Relaxed point defects in C6Si8O7 (P-31m)

Each is one defect in a periodic cell, named by the atoms that it adds and removes. Nearby atoms may have rearranged, and its site needn't be the most stable one. Unless it was free, the lattice is the bulk crystal's, which may come from another functional.

One interstitial O atom (C24O29Si32, charge -2), relaxed in r2SCAN:
85
Lattice="0 0 10.5434 10.6463 0 0 5.3231 9.22 0" pbc="T T T"
C 7.962 1.531 0.782
C 5.307 3.067 0.838
C 10.63 3.071 0.829
C 7.967 4.609 0.777
C 13.291 4.607 0.777
C 5.307 6.146 0.83
C 10.632 6.148 0.814
C 13.286 7.683 0.77
C 10.634 9.218 0.764
C 15.958 9.219 0.776
C 2.662 1.535 0.889
C 7.986 7.682 0.88
Si 9.739 1.512 1.424
Si 7.092 3.075 1.43
Si 12.42 3.084 1.45
Si 4.403 4.598 1.437
Si 9.726 4.62 1.431
Si 7.098 6.133 1.448
Si 12.414 6.142 1.422
Si 15.061 7.705 1.422
Si 12.363 9.212 1.431
Si 4.483 1.485 1.525
Si 9.811 7.722 1.51
Si 7.072 9.217 1.464
O 12.205 9.187 3.01
O 4.694 1.325 3.121
O 9.853 1.331 3.066
O 7.229 3.273 3.067
O 12.502 3.308 3.088
O 4.173 4.608 3.079
O 9.5 4.617 3.073
O 7.18 5.914 3.086
O 12.544 5.948 3.062
O 10.043 7.852 3.1
O 15.17 7.891 3.064
O 6.805 9.215 3.089
Si 7.97 4.601 3.671
Si 13.288 4.623 3.67
Si 15.924 9.219 3.673
Si 10.719 9.206 3.996
O 9.505 9.103 5.201
O 10.624 0.001 5.262
O 6.422 0.117 5.321
O 7.962 4.611 5.262
O 13.284 4.611 5.261
Si 5.208 0.019 6.525
Si 10.645 0.004 6.851
Si 7.95 4.621 6.853
Si 13.278 4.598 6.853
O 9.116 0.007 7.434
O 5.882 1.37 7.423
O 8.739 3.308 7.438
O 6.42 4.605 7.449
O 11.747 4.615 7.444
O 3.419 5.913 7.435
O 11.23 7.899 7.401
O 3.717 0.033 7.512
O 11.398 1.332 7.46
O 3.374 3.273 7.461
O 8.69 5.95 7.456
O 6.068 7.892 7.459
Si 6.11 1.5 9.013
Si 11.437 7.737 8.998
Si 3.557 0.009 9.091
Si 8.848 0.005 9.058
Si 11.504 1.517 9.103
Si 3.505 3.08 9.101
Si 8.821 3.089 9.076
Si 6.193 4.603 9.091
Si 11.516 4.624 9.085
Si 8.826 6.148 9.093
Si 14.146 6.137 9.073
Si 6.18 7.71 9.101
C 7.933 1.54 9.644
C 13.258 7.687 9.634
C 10.606 0.004 9.748
C 5.288 3.074 9.708
C 10.612 3.076 9.693
C 7.952 4.613 9.746
C 13.274 4.615 9.746
C 5.29 6.151 9.694
C 10.613 6.155 9.684
C 7.958 7.691 9.741
C 5.286 0.004 9.759
C 2.634 1.538 9.753

Si in place of one C atom (C23O28Si33, charge +2), loosely relaxed in r2SCAN:
84
Lattice="0 0 10.5434 10.6463 0 0 5.3231 9.22 0" pbc="T T T"
Si 5.361 9.212 0.691
C 2.74 1.576 0.833
C 7.936 1.564 0.829
C 5.341 3.09 0.809
C 10.662 3.093 0.815
C 2.666 4.606 0.773
C 7.99 4.61 0.771
C 5.34 6.12 0.813
C 10.656 6.125 0.809
C 8.056 7.643 0.83
C 13.251 7.646 0.832
C 10.661 9.218 0.773
Si 4.488 1.54 1.453
Si 1.796 3.087 1.463
Si 7.077 3.127 1.454
Si 4.398 4.586 1.453
Si 9.72 4.637 1.454
Si 7.115 6.135 1.463
Si 12.396 6.094 1.453
Si 9.807 7.683 1.452
Si 12.387 9.218 1.463
Si 1.983 0.006 1.587
Si 9.631 1.701 1.595
Si 14.949 7.523 1.594
O 6.855 -0.001 3.09
O 4.564 1.325 3.078
O 7.218 3.288 3.08
O 12.54 3.283 3.088
O 4.186 4.618 3.079
O 9.509 4.602 3.08
O 7.216 5.936 3.088
O 12.538 5.93 3.08
O 9.885 7.897 3.078
O 9.869 1.347 3.175
O 4.547 7.865 3.178
O 6.903 9.218 3.187
Si 5.326 0 3.697
Si 7.979 4.613 3.696
Si 13.302 4.607 3.697
Si 5.339 9.216 3.721
O 5.315 -0.001 5.275
O 10.645 0.002 5.285
O 2.664 4.613 5.274
O 7.987 4.607 5.273
Si 5.321 0 6.857
Si 10.638 0.003 6.857
Si 2.661 4.608 6.856
Si 7.984 4.614 6.855
O 9.064 0.002 7.383
O 11.43 1.362 7.388
O 6.107 7.865 7.389
O 3.793 0.001 7.466
O 6.09 1.324 7.462
O 3.425 3.282 7.459
O 8.748 3.29 7.464
O 6.452 4.616 7.457
O 11.776 4.605 7.458
O 3.425 5.932 7.465
O 8.748 5.94 7.458
O 11.413 7.896 7.462
Si 8.857 -0.001 9.015
Si 0.899 1.543 9.015
Si 6.221 7.677 9.014
Si 3.572 0 9.091
Si 6.197 1.519 9.086
Si 3.54 3.089 9.084
Si 8.858 3.095 9.087
Si 6.231 4.605 9.08
Si 11.555 4.615 9.082
Si 8.864 6.131 9.082
Si 14.181 6.125 9.089
Si 11.521 7.701 9.086
C 10.62 0.006 9.507
C 2.655 1.536 9.726
C 7.973 1.546 9.725
C 5.313 3.076 9.718
C 10.631 3.076 9.726
C 5.309 6.149 9.724
C 10.635 6.148 9.718
C 7.977 7.688 9.725
C 13.296 7.679 9.725
C 5.315 0.001 9.769
C 7.971 4.619 9.766
C 13.296 4.606 9.767

Si in place of one C atom (C23O28Si33, charge +4), loosely relaxed in r2SCAN:
84
Lattice="0 0 10.5434 10.6463 0 0 5.3231 9.22 0" pbc="T T T"
C 5.288 0.017 0.735
C 2.564 1.535 0.709
C 13.195 4.602 0.71
C 7.976 1.55 0.81
C 5.28 3.058 0.796
Si 11.936 3.082 0.848
C 7.992 4.57 0.783
C 10.643 6.193 0.757
C 7.967 7.659 0.81
C 13.285 7.687 0.846
C 5.324 9.172 0.756
C 5.292 6.098 0.922
Si 9.735 4.702 1.345
Si 9.737 1.407 1.365
Si 4.352 1.542 1.426
Si 7.044 3.071 1.442
Si 12.391 6.128 1.426
Si 9.731 7.734 1.438
Si 7.074 9.2 1.401
Si 4.289 4.514 1.452
Si 7.109 6.112 1.484
Si 15.046 7.679 1.474
Si 12.353 9.209 1.457
O 1.56 0.028 3.046
O 4.453 1.3 3.04
Si 10.835 3.068 2.993
O 12.407 5.836 3.038
O 6.815 0.069 3.07
O 7.182 3.232 3.08
O 9.604 4.268 3.11
O 3.969 4.352 3.051
O 7.418 5.887 3.103
O 9.89 7.88 3.057
O 15.133 8.047 3.084
O 10.064 1.535 3.181
Si 5.278 0.02 3.674
Si 5.426 9.18 3.741
O 12.143 3.339 3.849
Si 7.926 4.497 3.753
Si 13.211 4.644 3.814
O 5.308 0.023 5.245
O 8.087 4.469 5.303
O 13.513 4.982 5.311
O 5.371 9.214 5.289
Si 5.346 0.011 6.822
Si 8.045 4.574 6.897
Si 2.764 4.745 6.865
Si 5.309 9.173 6.876
O 6.113 1.336 7.437
O 11.384 1.308 7.421
O 3.467 3.359 7.401
O 11.838 4.713 7.379
O 8.773 5.934 7.441
O 11.451 7.915 7.434
O 9.135 9.21 7.423
O 8.872 3.291 7.518
O 6.512 4.578 7.477
O 3.536 6.019 7.532
O 6.078 7.859 7.477
O 14.424 9.194 7.452
Si 0.919 1.486 9.022
Si 3.585 3.102 9.014
Si 11.599 4.68 8.99
Si 8.921 9.207 9.04
Si 6.22 1.531 9.055
Si 8.921 3.097 9.14
Si 6.257 4.601 9.099
Si 3.59 6.162 9.143
Si 8.875 6.151 9.059
Si 6.222 7.679 9.099
Si 11.555 7.728 9.053
Si 14.222 9.206 9.076
C 2.682 1.543 9.637
C 5.335 0.013 9.739
C 8.02 1.538 9.721
C 5.34 3.072 9.692
C 2.669 4.608 9.724
C 10.65 6.17 9.676
C 7.996 7.689 9.7
C 13.314 7.684 9.741
C 10.789 3.094 9.789
C 8.022 4.616 9.781
C 5.35 6.136 9.795
C 5.334 9.216 9.753

Si in place of one C atom (C23O28Si33, charge -2), loosely relaxed in r2SCAN:
84
Lattice="0 0 10.5434 10.6463 0 0 5.3231 9.22 0" pbc="T T T"
C 5.323 6.149 0.711
C 2.683 1.519 0.817
C 7.957 1.525 0.817
C 2.682 4.595 0.777
C 7.985 4.635 0.778
C 10.649 6.174 0.816
C 10.646 9.217 0.786
C 15.945 9.209 0.777
C 5.342 3.083 0.855
C 7.965 7.696 0.855
C 13.305 7.66 0.854
Si 1.708 0.024 1.449
Si 7.152 3.117 1.449
Si 4.462 4.649 1.409
Si 12.431 6.076 1.449
Si 7.049 6.15 1.409
Si 4.456 7.641 1.41
Si 12.399 9.198 1.45
Si 4.464 1.529 1.451
Si 9.751 7.711 1.451
Si 9.669 1.413 1.629
Si 1.925 3.056 1.629
Si 9.698 4.75 1.629
Si 10.644 3.074 2.764
O 4.432 4.9 3.04
O 6.843 6 3.04
O 4.686 7.538 3.041
O 1.4 0.017 3.084
O 9.368 0.678 3.129
O 4.635 1.349 3.087
O 2.71 3.16 3.13
O 7.302 3.388 3.085
O 9.21 5.383 3.127
O 12.59 5.811 3.084
O 9.822 7.951 3.087
O 12.159 9.141 3.087
Si 5.324 0.001 3.683
Si 2.961 4.655 3.69
Si 7.792 4.849 3.689
Si 5.213 8.934 3.69
O 5.324 0.003 5.278
O 2.888 4.706 5.275
O 7.78 4.76 5.275
O 5.298 8.968 5.276
Si 5.323 0 6.869
Si 7.889 4.646 6.856
Si 2.735 4.671 6.856
Si 5.339 9.12 6.856
O 0.844 1.19 7.399
O 8.592 3.284 7.399
O 11.85 4.744 7.398
O 6.06 1.339 7.459
O 3.446 3.314 7.459
O 6.368 4.643 7.457
O 8.71 5.939 7.459
O 3.493 5.99 7.457
O 6.104 7.805 7.457
O 11.437 7.911 7.458
O 9.118 9.188 7.458
O 14.455 9.182 7.459
Si 11.496 1.549 9.047
Si 8.899 3.097 9.047
Si 11.538 4.572 9.046
Si 3.561 0.001 9.102
Si 8.899 0.005 9.102
Si 6.204 1.523 9.103
Si 3.528 3.093 9.102
Si 6.223 4.613 9.097
Si 3.543 6.133 9.096
Si 8.862 6.119 9.102
Si 6.2 7.693 9.096
Si 11.524 7.693 9.102
C 10.645 3.072 9.438
C 5.322 6.147 9.649
C 2.656 1.531 9.692
C 7.984 1.542 9.691
C 5.324 3.075 9.718
C 2.662 4.607 9.749
C 7.985 4.611 9.749
C 10.653 6.143 9.691
C 7.982 7.682 9.717
C 13.309 7.68 9.717
C 15.967 9.219 9.749
C 10.646 9.218 9.756

Si in place of one C atom (C23O28Si33, charge +1, atomic moments summing to 0.6 μB), loosely relaxed in r2SCAN:
84
Lattice="0 0 10.5434 10.6463 0 0 5.3231 9.22 0" pbc="T T T"
Si 5.344 9.215 0.679
C 2.733 1.574 0.841
C 7.93 1.567 0.839
C 5.333 3.082 0.823
C 10.655 3.118 0.831
C 2.662 4.604 0.782
C 7.985 4.613 0.781
C 5.332 6.098 0.83
C 10.652 6.135 0.822
C 8.053 7.645 0.839
C 13.248 7.647 0.84
C 10.659 9.219 0.782
Si 4.403 4.578 1.45
Si 4.489 1.536 1.451
Si 1.793 3.089 1.462
Si 7.078 3.123 1.45
Si 9.725 4.642 1.45
Si 7.114 6.131 1.461
Si 12.399 6.096 1.45
Si 9.81 7.685 1.451
Si 12.394 9.218 1.464
Si 1.973 0.003 1.572
Si 9.648 1.696 1.576
Si 14.968 7.525 1.575
O 6.858 -0.001 3.095
O 4.565 1.325 3.083
O 1.894 3.281 3.093
O 7.218 3.289 3.083
O 4.187 4.613 3.082
O 9.51 4.607 3.082
O 7.217 5.938 3.092
O 12.539 5.93 3.083
O 9.887 7.895 3.083
O 9.867 1.35 3.17
O 4.544 7.864 3.172
O 6.897 9.218 3.177
Si 5.328 0 3.694
Si 7.98 4.614 3.693
Si 13.303 4.606 3.693
Si 5.333 9.217 3.709
O 0 0.001 5.279
O 5.317 0 5.276
O 2.664 4.613 5.275
O 7.986 4.607 5.275
Si 5.321 0.001 6.861
Si 10.64 0.002 6.857
Si 2.661 4.609 6.86
Si 7.984 4.612 6.86
O 9.062 0.002 7.375
O 11.432 1.367 7.378
O 6.109 7.858 7.379
O 3.793 0.001 7.464
O 6.089 1.326 7.461
O 3.425 3.283 7.46
O 8.748 3.288 7.462
O 6.452 4.614 7.459
O 11.775 4.606 7.459
O 3.425 5.933 7.463
O 8.748 5.938 7.459
O 11.412 7.895 7.461
Si 8.859 0 9.014
Si 0.893 1.542 9.015
Si 6.216 7.68 9.015
Si 3.572 0.001 9.095
Si 6.196 1.52 9.091
Si 3.538 3.09 9.091
Si 8.856 3.097 9.092
Si 6.228 4.609 9.089
Si 11.552 4.613 9.09
Si 8.861 6.131 9.09
Si 14.179 6.125 9.093
Si 11.52 7.701 9.091
C 10.63 0.004 9.483
C 2.659 1.535 9.719
C 7.979 1.543 9.719
C 5.318 3.075 9.715
C 10.635 3.074 9.72
C 5.313 6.149 9.719
C 10.64 6.148 9.715
C 7.981 7.688 9.719
C 13.302 7.68 9.718
C 5.321 0.001 9.766
C 7.976 4.617 9.765
C 13.299 4.606 9.765

Si in place of one C atom (C23O28Si33, charge +3, atomic moments summing to 0.5 μB), loosely relaxed in r2SCAN:
84
Lattice="0 0 10.5434 10.6463 0 0 5.3231 9.22 0" pbc="T T T"
C 2.564 1.522 0.689
C 13.195 4.598 0.698
C 10.568 9.194 0.736
C 10.596 0.026 0.763
C 7.879 1.522 0.813
C 5.237 3.049 0.805
C 7.909 4.567 0.786
C 10.6 6.106 0.755
C 7.923 7.652 0.817
Si 12.034 3.077 0.871
C 5.26 6.121 0.946
C 13.244 7.679 0.85
Si 9.659 4.567 1.312
Si 4.334 1.51 1.415
Si 9.639 1.515 1.372
Si 6.994 3.061 1.441
Si 12.364 6.102 1.414
Si 9.696 7.683 1.434
Si 7.039 9.215 1.388
Si 12.306 9.192 1.444
Si 4.266 4.521 1.452
Si 7.074 6.105 1.492
Si 15.01 7.722 1.475
O 1.559 0.039 3.04
O 4.431 1.273 3.036
Si 10.927 3.091 2.98
O 3.938 4.319 3.048
O 12.41 5.831 3.032
O 6.791 0.045 3.066
O 7.206 3.225 3.077
O 9.638 4.284 3.109
O 7.422 5.874 3.108
O 9.874 7.848 3.055
O 15.114 8.088 3.086
O 10.099 1.575 3.182
Si 0.094 0.004 3.728
Si 7.974 4.488 3.739
Si 10.58 9.21 3.664
Si 13.207 4.659 3.846
O 12.113 3.398 4.008
O 10.621 9.218 5.24
O 8.101 4.457 5.3
O 2.947 5.068 5.312
O 5.376 9.216 5.285
Si 10.668 9.209 6.821
Si 8.053 4.565 6.897
Si 2.811 4.786 6.861
Si 5.316 9.181 6.875
O 6.096 1.323 7.434
O 11.397 1.312 7.413
O 3.501 3.388 7.385
O 11.881 4.747 7.361
O 8.772 5.929 7.444
O 11.461 7.902 7.433
O 9.134 9.175 7.415
O 8.887 3.291 7.527
O 6.517 4.568 7.476
O 3.585 6.054 7.536
O 6.079 7.868 7.488
O 14.429 9.205 7.451
Si 0.941 1.5 9.017
Si 3.605 3.113 9.001
Si 11.634 4.673 8.976
Si 8.936 9.201 9.038
Si 6.232 1.523 9.056
Si 6.273 4.601 9.106
Si 8.89 6.145 9.067
Si 6.233 7.691 9.115
Si 11.57 7.717 9.057
Si 14.236 9.213 9.081
Si 8.952 3.098 9.155
Si 3.613 6.169 9.153
C 2.713 1.541 9.606
C 5.351 0.002 9.733
C 8.03 1.541 9.711
C 5.358 3.069 9.693
C 2.708 4.622 9.703
C 10.669 6.154 9.67
C 8.011 7.687 9.701
C 13.332 7.689 9.738
C 0.025 0.016 9.755
C 10.838 3.105 9.774
C 8.036 4.613 9.776
C 5.372 6.143 9.807

Si in place of one C atom (C23O28Si33, charge -1, atomic moments summing to 0.5 μB), loosely relaxed in r2SCAN:
84
Lattice="0 0 10.5434 10.6463 0 0 5.3231 9.22 0" pbc="T T T"
C 5.324 6.147 0.722
C 2.71 1.505 0.813
C 7.933 1.508 0.813
C 2.707 4.605 0.781
C 7.964 4.651 0.782
C 10.647 6.203 0.811
C 10.647 9.218 0.775
C 15.942 9.18 0.78
C 5.347 3.084 0.86
C 7.961 7.7 0.859
C 13.305 7.654 0.859
Si 4.49 1.519 1.443
Si 4.48 4.654 1.418
Si 7.036 6.162 1.418
Si 4.453 7.622 1.419
Si 9.747 7.738 1.444
Si 12.38 9.179 1.444
Si 1.712 0.024 1.455
Si 7.151 3.114 1.454
Si 12.43 6.079 1.454
Si 9.606 1.304 1.603
Si 2.051 3.054 1.602
Si 9.637 4.858 1.602
Si 10.647 3.073 2.254
O 4.413 4.881 3.05
O 1.404 0.049 3.087
O 4.639 1.351 3.079
O 7.326 3.368 3.086
O 12.562 5.801 3.086
O 6.872 5.993 3.051
O 4.681 7.563 3.051
O 9.817 7.953 3.079
O 12.158 9.135 3.08
O 9.41 0.747 3.177
O 2.628 3.165 3.178
O 9.25 5.307 3.176
Si 5.323 0 3.688
Si 2.942 4.665 3.71
Si 7.795 4.826 3.71
Si 5.23 8.946 3.71
O 5.323 0.001 5.276
O 2.858 4.724 5.289
O 7.787 4.726 5.288
O 5.321 8.99 5.288
Si 5.323 0 6.865
Si 7.893 4.638 6.87
Si 2.727 4.673 6.87
Si 5.343 9.128 6.87
O 0.826 1.209 7.424
O 8.617 3.288 7.423
O 11.842 4.719 7.423
O 6.056 1.342 7.457
O 3.451 3.319 7.463
O 6.371 4.63 7.464
O 8.705 5.941 7.462
O 3.481 5.995 7.465
O 6.112 7.814 7.465
O 11.441 7.913 7.456
O 9.117 9.183 7.457
O 14.454 9.178 7.463
Si 3.562 0 9.096
Si 8.894 0 9.1
Si 6.202 1.524 9.096
Si 11.496 1.546 9.07
Si 3.535 3.094 9.1
Si 8.895 3.099 9.069
Si 6.22 4.613 9.099
Si 11.54 4.573 9.07
Si 3.543 6.135 9.1
Si 8.858 6.125 9.1
Si 6.201 7.691 9.1
Si 11.525 7.696 9.096
C 10.644 3.072 9.495
C 5.322 -0.001 9.75
C 2.66 1.531 9.692
C 7.981 1.539 9.693
C 5.327 3.075 9.724
C 5.322 6.146 9.656
C 10.65 6.148 9.691
C 7.98 7.685 9.724
C 13.307 7.678 9.724
C 2.667 4.608 9.757
C 7.981 4.617 9.757
C 15.964 9.213 9.756

Si in place of one O atom (C24O27Si33, charge -2), loosely relaxed in r2SCAN:
84
Lattice="0 0 10.5434 10.6463 0 0 5.3231 9.22 0" pbc="T T T"
C 8.021 7.697 0.736
C 0.032 0.004 0.841
C 5.355 0.01 0.754
C 2.684 1.533 0.763
C 5.346 3.085 0.82
C 10.667 3.07 0.843
C 2.684 4.612 0.78
C 7.996 4.633 0.8
C 10.67 6.141 0.806
C 13.316 7.681 0.848
C 8.006 1.549 0.853
C 5.341 6.174 0.862
Si 4.459 1.521 1.411
Si 1.818 3.059 1.434
Si 7.13 3.093 1.447
Si 4.444 4.627 1.441
Si 9.757 4.608 1.439
Si 12.447 6.131 1.442
Si 9.795 7.708 1.397
Si 7.109 0.009 1.456
Si 9.796 1.51 1.496
Si 7.128 6.209 1.498
Si 15.101 7.731 1.508
Si 7.135 9.182 1.603
O 4.665 1.36 3.044
O 10.053 7.838 3.026
O 6.896 0.029 3.082
O 9.779 1.354 3.114
O 7.248 3.208 3.09
O 1.941 3.284 3.072
O 4.217 4.624 3.083
O 9.557 4.569 3.085
O 7.228 5.816 3.108
O 12.534 5.918 3.079
O 14.935 7.955 3.114
Si 5.358 0.002 3.654
Si 8.025 4.524 3.676
Si 2.683 4.612 3.664
Si 7.386 8.956 3.808
Si 15.849 9.212 3.808
O 5.418 0 5.247
O 8.031 4.49 5.27
O 2.682 4.641 5.259
O 10.007 0.045 5.363
Si 5.369 0.004 6.83
Si 2.684 4.631 6.847
Si 10.436 0.01 6.874
Si 8.011 4.552 6.854
O 3.837 0.016 7.402
O 6.124 1.332 7.444
O 3.483 3.325 7.425
O 11.8 4.584 7.444
O 8.814 5.861 7.418
O 5.947 7.919 7.445
O 11.433 7.887 7.44
O 11.281 1.31 7.452
O 8.742 3.226 7.478
O 6.482 4.616 7.455
O 14.065 5.965 7.459
O 8.965 0.002 7.585
Si 8.897 9.215 9.036
Si 0.869 1.495 9.083
Si 6.214 1.514 9.088
Si 3.551 3.082 9.066
Si 8.869 3.072 9.12
Si 6.248 4.619 9.1
Si 11.568 4.592 9.087
Si 3.546 6.134 9.106
Si 8.874 6.118 9.057
Si 6.193 7.714 9.076
Si 11.532 7.697 9.081
Si 14.206 9.212 9.204
C 2.676 1.536 9.623
C 8.005 7.669 9.596
C 7.985 1.536 9.747
C 5.336 3.076 9.687
C 10.659 3.061 9.709
C 2.677 4.6 9.746
C 10.659 6.132 9.675
C 5.333 6.152 9.713
C 13.301 7.667 9.737
C 10.651 9.216 9.726
C 8 4.609 9.762
C 5.338 9.214 9.809

Si in place of one O atom (C24O27Si33, charge -1, atomic moments summing to 0.3 μB), loosely relaxed in r2SCAN:
84
Lattice="0 0 10.5434 10.6463 0 0 5.3231 9.22 0" pbc="T T T"
C 2.697 1.536 0.771
C 5.349 3.076 0.81
C 10.668 3.058 0.841
C 2.686 4.605 0.772
C 8.009 4.601 0.772
C 5.345 6.148 0.841
C 10.674 6.13 0.808
C 8.02 7.671 0.771
C 10.681 9.213 0.762
C 8.002 1.538 0.865
C 13.325 7.668 0.864
C 5.363 9.213 0.85
Si 4.482 1.514 1.411
Si 1.819 3.069 1.425
Si 7.127 3.089 1.448
Si 4.441 4.609 1.436
Si 9.764 4.598 1.436
Si 7.142 6.137 1.424
Si 12.45 6.117 1.448
Si 9.806 7.691 1.411
Si 9.79 1.502 1.492
Si 4.467 7.704 1.491
Si 7.163 9.213 1.549
Si 12.432 9.213 1.462
O 4.689 1.355 3.044
O 10.015 7.845 3.043
O 9.785 1.324 3.115
O 1.939 3.264 3.066
O 7.212 3.305 3.082
O 4.214 4.61 3.075
O 9.538 4.597 3.075
O 7.263 5.943 3.065
O 12.534 5.901 3.082
O 15.106 7.881 3.114
O 12.23 9.212 3.09
Si 2.683 4.595 3.667
Si 8.007 4.612 3.667
Si 10.693 9.211 3.666
Si 15.838 9.212 3.838
Si 7.424 9.212 3.851
O 2.678 4.618 5.258
O 8.002 4.594 5.258
O 10.735 9.21 5.255
O 15.318 9.213 5.375
Si 2.674 4.62 6.846
Si 7.997 4.586 6.845
Si 10.691 9.212 6.839
Si 15.753 9.214 6.891
O 6.116 1.323 7.45
O 3.464 3.307 7.428
O 6.467 4.624 7.443
O 11.79 4.581 7.443
O 8.788 5.898 7.428
O 11.44 7.881 7.449
O 9.157 9.213 7.418
O 11.278 1.297 7.452
O 8.736 3.252 7.456
O 14.059 5.953 7.457
O 5.956 7.911 7.452
O 14.285 9.214 7.598
Si 8.896 9.212 9.05
Si 6.208 1.51 9.088
Si 11.507 1.494 9.082
Si 3.547 3.083 9.064
Si 8.863 3.074 9.098
Si 6.238 4.611 9.083
Si 11.561 4.592 9.083
Si 3.54 6.13 9.099
Si 8.87 6.121 9.064
Si 6.184 7.711 9.082
Si 11.531 7.693 9.088
Si 14.197 9.212 9.214
C 2.669 1.532 9.638
C 7.992 7.672 9.637
C 5.331 3.071 9.68
C 10.651 3.059 9.704
C 2.671 4.599 9.741
C 7.994 4.604 9.742
C 5.329 6.144 9.703
C 10.655 6.132 9.68
C 13.301 7.664 9.75
C 10.649 9.212 9.735
C 7.978 1.54 9.75
C 5.333 9.212 9.816

C in place of one Si atom (C25O28Si31, charge -2), loosely relaxed in r2SCAN:
84
Lattice="0 0 10.5434 10.6463 0 0 5.3231 9.22 0" pbc="T T T"
C 5.272 3.005 0.821
C 10.644 3.06 0.814
C 2.648 4.515 0.755
C 7.963 4.639 0.778
C 5.317 6.117 0.814
C 10.612 6.157 0.808
C 7.878 7.87 0.833
C 5.568 9.205 0.81
C 10.66 9.199 0.767
C 8.039 1.507 0.868
C 13.354 7.663 0.852
C 1.804 0.006 1.15
C 2.485 1.207 1.308
Si 4.4 4.57 1.418
Si 9.732 4.596 1.427
Si 12.428 6.102 1.416
Si 9.717 7.744 1.436
Si 12.427 9.188 1.45
Si 4.367 1.411 1.494
Si 9.89 1.465 1.482
Si 1.755 2.95 1.492
Si 7.096 3.064 1.451
Si 7.085 6.201 1.452
Si 4.528 7.701 1.464
O 4.709 1.338 3.123
O 10.032 1.279 3.093
O 7.213 3.287 3.088
O 12.503 3.345 3.112
O 4.174 4.616 3.06
O 9.512 4.611 3.071
O 7.212 5.928 3.078
O 12.517 5.97 3.052
O 9.919 7.892 3.07
O 15.14 7.867 3.075
O 12.243 9.164 3.081
Si 7.981 4.617 3.667
Si 13.29 4.661 3.654
O 6.904 8.887 3.674
Si 10.719 9.188 3.679
Si 5.38 9.104 3.795
O 13.294 4.786 5.237
O 7.994 4.609 5.263
O 10.808 9.15 5.261
O 15.436 9.163 5.307
Si 13.348 4.764 6.824
Si 10.755 9.143 6.845
Si 15.752 9.206 6.844
Si 7.983 4.621 6.856
O 3.653 3.556 7.335
O 11.12 1.367 7.366
O 6.456 4.633 7.448
O 11.823 4.612 7.431
O 8.753 5.942 7.445
O 6 7.937 7.425
O 9.23 8.989 7.365
O 6.104 1.299 7.455
O 8.728 3.293 7.462
O 14.008 6.119 7.462
O 11.566 7.861 7.464
O 14.288 9.152 7.569
Si 3.559 3.107 8.943
Si 3.562 0.054 8.973
Si 0.913 1.553 8.965
Si 6.199 1.528 9.096
Si 8.875 3.109 9.104
Si 6.233 4.629 9.092
Si 11.58 4.613 9.073
Si 8.863 6.171 9.086
Si 14.181 6.177 9.105
Si 6.2 7.747 9.058
Si 11.553 7.72 9.108
Si 8.899 0.017 9.192
C 2.687 1.596 9.16
C 5.316 0.016 9.736
C 7.993 1.562 9.738
C 5.322 3.086 9.686
C 10.661 3.085 9.682
C 2.682 4.615 9.722
C 7.992 4.642 9.748
C 5.332 6.174 9.681
C 10.656 6.161 9.676
C 7.984 7.739 9.671
C 0.057 0.039 9.77
C 13.317 7.704 9.766

C in place of one Si atom (C25O28Si31, charge -4), loosely relaxed in r2SCAN:
84
Lattice="0 0 10.5434 10.6463 0 0 5.3231 9.22 0" pbc="T T T"
C 5.263 3.024 0.826
C 10.635 3.074 0.799
C 2.633 4.536 0.765
C 7.955 4.671 0.77
C 5.314 6.135 0.799
C 10.586 6.185 0.825
C 5.575 9.213 0.8
C 10.606 9.214 0.763
C 8.033 1.523 0.867
C 13.352 7.681 0.864
C 7.141 9.214 1.279
C 2.477 1.27 1.41
Si 7.089 3.07 1.423
Si 4.392 4.594 1.408
Si 9.715 4.615 1.409
Si 12.411 6.133 1.421
C 7.8 7.933 1.414
Si 12.418 9.212 1.41
Si 4.333 1.432 1.532
Si 9.886 1.476 1.461
Si 1.747 2.955 1.508
Si 7.071 6.252 1.515
Si 4.56 7.731 1.459
Si 9.654 7.774 1.536
O 12.379 9.215 3.043
O 4.806 1.33 3.143
O 10.005 1.321 3.074
O 7.233 3.174 3.065
O 12.43 3.428 3.125
O 4.161 4.615 3.059
O 9.484 4.603 3.06
O 7.095 5.771 3.129
O 12.549 6.03 3.064
O 4.67 7.894 3.072
O 10.131 7.884 3.145
Si 7.956 4.51 3.659
Si 13.279 4.697 3.656
Si 10.886 9.217 3.689
Si 15.938 9.215 3.926
O 6.782 9.207 4.31
O 7.992 4.395 5.246
O 13.309 4.815 5.244
O 5.802 0 5.253
O 15.011 9.219 5.286
Si 5.585 0.004 6.822
Si 8.037 4.45 6.838
Si 13.357 4.768 6.835
Si 15.552 9.218 6.787
O 4.033 0.016 7.172
O 11.03 1.324 7.321
O 3.697 3.59 7.338
O 9.018 5.632 7.34
O 5.696 7.887 7.321
O 6.517 4.632 7.433
O 11.838 4.584 7.433
O 6.258 1.347 7.48
O 8.657 3.083 7.475
O 13.973 6.136 7.473
O 11.565 7.871 7.478
O 8.816 0.004 7.607
Si 3.533 0.005 8.782
Si 0.909 1.51 8.909
Si 3.554 3.071 8.938
Si 8.875 6.156 8.938
Si 6.231 7.715 8.906
C 2.673 1.564 9.042
C 7.996 7.667 9.034
Si 6.218 1.512 9.124
Si 8.867 3.064 9.118
Si 6.255 4.623 9.081
Si 11.577 4.6 9.081
Si 14.191 6.164 9.116
Si 11.537 7.714 9.123
Si 8.904 0.004 9.219
C 0.09 0.002 9.745
C 5.285 0.003 9.715
C 5.325 3.073 9.683
C 10.665 3.061 9.658
C 2.683 4.593 9.724
C 8.005 4.634 9.728
C 5.344 6.162 9.657
C 10.648 6.151 9.682
C 8 1.541 9.783
C 13.321 7.686 9.778
